Relaxed structures from a DFT study of interstitial O in amorphous In-Zn oxide (In:Zn = 5:1)

They can include metastable forms and reference structures, such as a clean host or a free molecule. Learned potentials proposed many of the starting structures, and made any amorphous part.

A periodic cell (In60O103Zn12, charge -2), relaxed in r2SCAN:
175
Lattice="13.2354 0 0 0 13.2354 0 0 0 13.2354" pbc="T T T"
O 3.303 4.285 0.028
O 10.996 2.964 0.054
In 6.722 6.179 0.331
Zn 0.084 6.305 0.403
O 0.749 11.563 0.461
In 13.004 2.976 0.557
In 7.604 13.151 0.585
O 8.299 1.915 0.653
O 4.726 6.969 0.705
O 9.06 8.54 0.806
O 11.292 10.413 0.835
O 5.582 12.949 1.021
O 0.096 0.937 1.134
O 6.477 4.14 1.122
O 11.236 6.199 1.203
In 4.241 8.991 1.199
In 11.158 8.396 1.29
O 2.089 9.235 1.285
O 3.461 2.044 1.422
Zn 4.598 3.688 1.372
In 12.063 12.331 1.392
O 1.622 6.382 1.451
O 4.005 11.037 1.678
O 6.357 9.449 1.76
O 0.884 3.451 2.187
In 1.909 11.255 2.259
O 10.39 13.197 2.291
In 7.661 3.001 2.434
O 6.962 6.694 2.428
O 7.76 12.088 2.416
Zn 2.052 4.873 2.546
In 8.087 8.483 2.605
In 4.434 0.758 2.72
In 1.56 1.584 2.734
In 1.526 7.894 2.842
O 11.363 3.52 2.861
O 3.971 4.746 2.915
In 5.888 11.231 2.872
O 2.558 13.047 2.935
In 10.461 5.431 2.968
In 4.984 6.502 3.046
O 12.573 8.178 3.021
O 3.721 8.099 3.149
O 13.062 11.911 3.204
In 10.71 1.659 3.386
O 5.852 2.328 3.431
O 8.629 4.568 3.377
O 9.539 7.317 3.676
O 8.632 1.719 3.79
O 1.549 9.908 3.844
In 9.337 12.107 3.808
O 12.968 1.617 3.959
O 10.51 10.403 3.967
In 12.601 10.049 4.117
O 0.805 5.299 4.174
O 3.071 2.099 4.256
O 7.828 9.63 4.293
O 5.376 12.855 4.28
Zn 4.407 3.471 4.398
In 12.777 3.669 4.513
In 7.921 6.053 4.611
O 5.046 10.153 4.555
In 6.964 0.965 4.792
O 11.301 5.432 4.895
O 5.942 6.661 4.988
In 12.762 6.951 5.039
O 1.673 7.536 5.05
In 3.145 9.136 5.001
In 12.842 13.079 5.029
O 10.754 0.234 5.089
In 9.675 9.005 5.3
O 8.056 12.531 5.447
In 6.343 8.74 5.572
O 3.842 4.745 5.728
O 11.774 8.656 5.752
O 13.038 11.133 5.916
Zn 4.977 11.575 5.912
Zn 2.298 1.958 5.991
In 1.873 5.441 6.063
O 8.294 7.662 6.114
O 1.262 0.342 6.195
O 11.303 2.988 6.192
O 0.938 3.415 6.252
Zn 10.171 4.563 6.306
O 6.419 2.25 6.354
O 8.176 4.882 6.384
O 4.314 8.161 6.5
O 3.183 10.682 6.542
In 10.241 1.22 6.881
In 4.806 6.126 6.937
O 0.072 6.174 6.924
O 6.662 10.05 7.091
In 1.561 11.808 7.1
O 9.859 10.257 7.222
In 7.997 11.62 7.345
In 12.003 9.991 7.395
O 5.573 12.498 7.539
In 5.236 1.269 7.719
O 3.333 1.971 7.684
In 12.86 2.791 7.778
In 7.242 3.568 7.82
O 12.091 0.828 7.851
In 8.345 6.603 7.882
Zn 3.729 9.302 7.933
O 10.263 5.676 7.953
O 2.835 5.795 8.002
O 9.059 0.009 8.087
O 9.231 2.786 8.173
O 6.232 7.089 8.209
O 5.288 4.442 8.419
In 12.108 6.334 8.532
O 0.019 11.274 8.512
Zn 6.702 9.113 8.838
In 3.257 3.809 8.925
O 11.536 8.487 8.857
O 2.778 12.269 8.938
O 6.625 1.82 9.222
O 1.232 2.739 9.181
O 2.312 9.02 9.237
Zn 4.76 11.762 9.212
O 12.109 4.127 9.311
O 7.904 5.06 9.335
O 8.411 8.039 9.439
In 9.694 9.721 9.363
O 4.962 9.836 9.38
O 7.836 10.816 9.428
In 11.888 12.953 9.635
In 2.223 0.93 9.7
In 8.692 1.306 9.7
In 9.937 4.25 9.655
In 2.168 6.939 9.723
In 5.982 5.851 9.954
O 0.126 6.67 10.14
In 1.414 10.904 10.06
O 10.666 11.382 10.2
O 3.769 2.178 10.328
O 10.733 1.288 10.365
O 4.304 6.992 10.508
O 2.389 4.952 10.6
O 0.589 13.031 10.555
Zn 5.575 1.214 10.803
In 0.499 4.03 10.795
O 10.571 5.994 10.909
Zn 7.426 11.946 10.899
O 5.478 12.476 10.908
In 12.145 8.196 10.957
In 3.957 9.046 11.046
O 8.916 3.071 11.161
O 13.146 10.003 11.177
In 8.914 7.195 11.404
O 10.179 8.941 11.427
O 8.142 0.413 11.585
O 2.728 10.685 11.715
O 5.949 5.06 11.84
O 2.337 7.818 11.922
O 1.068 2.374 12.125
O 7.048 7.744 12.074
O 2.97 0.257 12.224
In 10.43 10.987 12.262
In 10.03 1.402 12.368
O 5.578 2.127 12.441
In 7.218 3.392 12.413
In 3.51 6.065 12.38
In 3.384 2.35 12.497
In 0.918 0.152 12.603
O 12.842 4.787 12.559
O 5.16 9.903 12.582
O 8.239 11.271 12.647
O 11.222 12.91 12.721
In 10.637 4.942 12.797
O 8.614 5.473 12.834
In 1.087 9.516 12.796
In 4.3 11.947 12.796
O 12.678 8.024 13.027
In 7.245 9.53 13.082

A periodic cell (In60O103Zn12, charge -2), relaxed in HSE06:
175
Lattice="13.2354 0 0 0 13.2354 0 0 0 13.2354" pbc="T T T"
O 10.997 2.97 0.065
In 6.73 6.18 0.323
Zn 0.076 6.288 0.404
In 13.016 2.948 0.505
O 0.754 11.546 0.472
In 7.579 13.15 0.573
O 8.285 1.899 0.655
O 4.732 6.979 0.682
O 11.304 10.41 0.822
O 9.082 8.583 0.854
O 5.566 12.951 0.986
O 0.083 0.922 1.109
O 6.484 4.138 1.1
O 11.227 6.189 1.229
In 4.251 8.989 1.198
Zn 4.584 3.728 1.349
In 11.173 8.397 1.281
O 2.106 9.236 1.275
O 3.478 2.066 1.393
In 12.052 12.325 1.392
O 1.584 6.387 1.49
O 4.011 11.031 1.669
O 6.357 9.456 1.77
O 0.883 3.441 2.121
In 1.92 11.255 2.256
In 7.642 3.01 2.431
O 6.937 6.701 2.401
O 7.744 12.09 2.401
O 10.419 13.174 2.363
Zn 2.007 4.877 2.58
In 8.075 8.457 2.615
In 4.43 0.779 2.688
In 1.544 1.602 2.728
In 1.525 7.921 2.833
O 2.556 13.074 2.85
O 3.957 4.774 2.889
In 5.872 11.238 2.862
O 11.328 3.511 2.952
In 10.448 5.42 2.991
O 12.571 8.204 3.019
In 4.984 6.511 3.054
O 3.73 8.105 3.142
O 13.062 11.901 3.197
In 10.684 1.651 3.423
O 5.841 2.333 3.424
O 8.598 4.588 3.365
O 9.513 7.294 3.698
O 8.606 1.722 3.767
O 1.56 9.919 3.835
In 9.315 12.083 3.802
O 12.982 1.625 3.967
O 10.508 10.412 4.007
In 12.599 10.054 4.12
O 3.039 2.11 4.237
O 0.787 5.253 4.211
O 5.37 12.872 4.239
O 7.841 9.599 4.297
Zn 4.367 3.487 4.367
In 12.746 3.652 4.576
In 7.927 6.052 4.639
O 5.05 10.165 4.559
In 6.96 0.962 4.776
O 11.301 5.454 4.911
O 5.966 6.687 4.977
In 12.776 6.951 5.04
O 1.667 7.53 5.01
In 3.148 9.134 4.991
In 12.835 13.072 4.999
O 10.764 0.27 5.131
In 9.684 8.981 5.296
O 8.048 12.521 5.43
In 6.351 8.758 5.576
O 3.839 4.808 5.682
O 11.781 8.651 5.748
O 13.022 11.138 5.91
Zn 4.949 11.596 5.896
Zn 2.277 1.952 5.985
In 1.867 5.431 6.074
O 8.309 7.664 6.139
O 1.248 0.325 6.169
O 11.32 2.996 6.247
O 0.927 3.417 6.294
Zn 10.194 4.582 6.338
O 6.473 2.229 6.358
O 8.196 4.885 6.395
O 4.318 8.168 6.483
O 3.147 10.675 6.535
In 10.274 1.224 6.929
In 4.802 6.137 6.929
O 0.087 6.209 6.931
O 6.689 10.068 7.084
In 1.543 11.817 7.101
O 9.875 10.251 7.234
In 8.055 11.605 7.325
In 12.006 9.986 7.386
O 5.497 12.524 7.522
O 3.38 2.051 7.619
In 5.241 1.293 7.701
In 12.875 2.776 7.819
In 7.261 3.563 7.815
O 12.093 0.831 7.925
In 8.35 6.605 7.896
Zn 3.725 9.304 7.922
O 10.274 5.687 7.986
O 2.846 5.789 7.992
O 9.047 0.022 8.082
O 9.244 2.788 8.202
O 6.234 7.08 8.199
O 5.294 4.44 8.398
In 12.122 6.34 8.534
O 0.037 11.239 8.503
Zn 6.714 9.133 8.83
In 3.26 3.788 8.908
O 11.537 8.497 8.859
O 2.738 12.288 8.95
O 6.629 1.82 9.204
O 1.243 2.687 9.201
O 2.331 9 9.245
Zn 4.732 11.77 9.194
O 12.13 4.125 9.325
O 7.905 5.054 9.317
O 8.417 8.037 9.449
In 9.709 9.713 9.374
O 4.96 9.839 9.372
O 7.868 10.818 9.414
In 8.686 1.307 9.708
In 9.938 4.255 9.668
In 2.174 6.927 9.715
In 11.876 12.951 9.692
In 2.2 0.905 9.81
In 5.977 5.83 9.923
In 1.42 10.881 10.05
O 0.129 6.707 10.124
O 10.688 11.358 10.232
O 3.77 2.159 10.307
O 10.705 1.266 10.403
O 4.316 6.982 10.501
O 2.376 4.942 10.553
O 0.562 12.997 10.609
Zn 5.59 1.203 10.786
In 0.517 4.01 10.793
O 10.557 5.964 10.924
Zn 7.409 11.935 10.887
O 5.465 12.465 10.895
In 12.156 8.214 10.955
In 3.963 9.041 11.033
O 8.907 3.077 11.171
O 13.187 9.98 11.18
In 8.924 7.191 11.406
O 10.19 8.926 11.433
O 8.114 0.412 11.574
O 2.737 10.678 11.7
O 6 5.079 11.815
O 2.361 7.812 11.915
O 1.09 2.353 12.104
O 7.087 7.76 12.109
O 2.98 0.254 12.194
In 10.386 10.985 12.287
In 9.996 1.418 12.389
O 5.585 2.141 12.408
In 7.212 3.398 12.405
In 3.543 6.085 12.36
In 3.414 2.35 12.483
O 12.846 4.77 12.544
In 0.959 0.12 12.638
O 5.157 9.89 12.578
O 8.212 11.262 12.641
In 10.641 4.944 12.815
In 1.109 9.498 12.792
In 4.307 11.93 12.774
O 11.113 12.905 12.782
O 8.636 5.502 12.853
O 12.682 8.015 13.023
In 7.241 9.53 13.111
O 3.336 4.295 13.19
